Relaxed structures: GaAs0.5625Sb0.4375/Al0.6875Ga0.3125As on GaAs(001)

Each layer is strained to the substrate's lattice, and an alloy is one quasirandom cell.

A superlattice of the two layers (Al18As39Ga30Sb9), relaxed in r2SCAN:
96
Lattice="7.9917 0 0 0 7.9917 0 0 0 35.094" pbc="T T T"
Ga 0.068 0.03 0.737
Ga 7.986 3.968 0.825
Ga 3.912 7.987 0.778
Ga 4.002 3.996 0.865
As 1.974 0.018 2.243
Sb 6.005 0.006 2.299
As 1.982 3.981 2.253
As 6.012 3.967 2.305
Ga 1.937 5.995 3.638
Ga 1.992 2.001 3.708
Ga 6.091 5.894 3.789
Ga 5.991 2.07 3.86
As 0.05 2.012 5.209
As 3.937 2.016 5.216
As 0.071 5.978 5.208
Sb 3.96 5.983 5.257
Ga 0.078 0.003 6.63
Ga 0.096 3.993 6.647
Ga 3.902 0.118 6.746
Ga 3.886 3.884 6.766
As 1.955 0.037 8.21
Sb 6.022 0.047 8.235
As 1.954 3.958 8.212
Sb 6.023 3.957 8.235
Ga 1.989 5.98 9.583
Ga 1.913 2.014 9.7
Ga 5.98 5.999 9.796
Ga 6.117 2.001 9.921
As 0.085 2.029 11.325
Sb 3.951 2.014 11.334
Sb 0.056 5.981 11.314
Sb 3.921 5.97 11.328
Ga 0.113 0.111 12.798
Ga 0.031 3.902 12.894
Ga 3.868 7.988 12.926
Ga 3.982 3.991 13.01
Sb 6.029 0.026 14.341
As 1.946 0.041 14.399
As 6.038 3.946 14.368
As 1.966 3.961 14.402
Ga 6.125 5.901 15.817
Ga 1.889 5.995 15.762
Ga 1.991 2.003 15.89
Ga 5.994 2.064 15.943
As 0.011 2.013 17.347
As 3.981 2.021 17.346
As 0.025 5.976 17.339
Sb 3.992 5.973 17.277
Al 7.991 0.003 18.751
Ga 4.001 0.069 18.811
Al 0.019 3.991 18.783
Al 3.978 3.913 18.866
As 1.982 0.013 20.216
As 6.013 0.015 20.217
As 6.016 3.983 20.224
As 1.977 3.982 20.26
Al 1.998 6.002 21.647
Al 5.994 5.995 21.636
Al 1.981 1.989 21.674
Al 6.013 1.998 21.664
As 3.999 1.991 23.072
As 7.99 1.994 23.107
As 3.999 6 23.066
As 7.988 5.999 23.071
Al 0.001 4.005 24.506
Ga 3.997 3.998 24.499
Al 3.997 7.989 24.506
Al 7.991 7.984 24.516
As 2 0 25.928
As 1.999 3.996 25.929
As 5.994 3.999 25.928
As 5.991 7.99 25.927
Al 1.999 1.995 27.354
Ga 5.99 1.995 27.354
Ga 2 5.996 27.356
Ga 5.99 5.998 27.355
As 0 1.997 28.778
As 3.994 1.999 28.78
As 3.998 5.995 28.778
As 7.989 5.997 28.781
Al 7.99 0.002 30.208
Al 4.004 3.999 30.197
Al 7.982 3.996 30.196
Ga 3.996 7.989 30.206
As 1.999 4.001 31.595
As 5.99 4.003 31.633
As 1.997 7.988 31.641
As 5.993 7.987 31.639
Al 2.017 2.023 33.029
Al 5.975 2.001 33.051
Al 1.997 5.97 33.051
Al 5.991 5.993 33.074
As 0.011 2.022 34.427
As 3.985 2.019 34.485
As 0.008 5.974 34.481
As 3.982 5.969 34.484
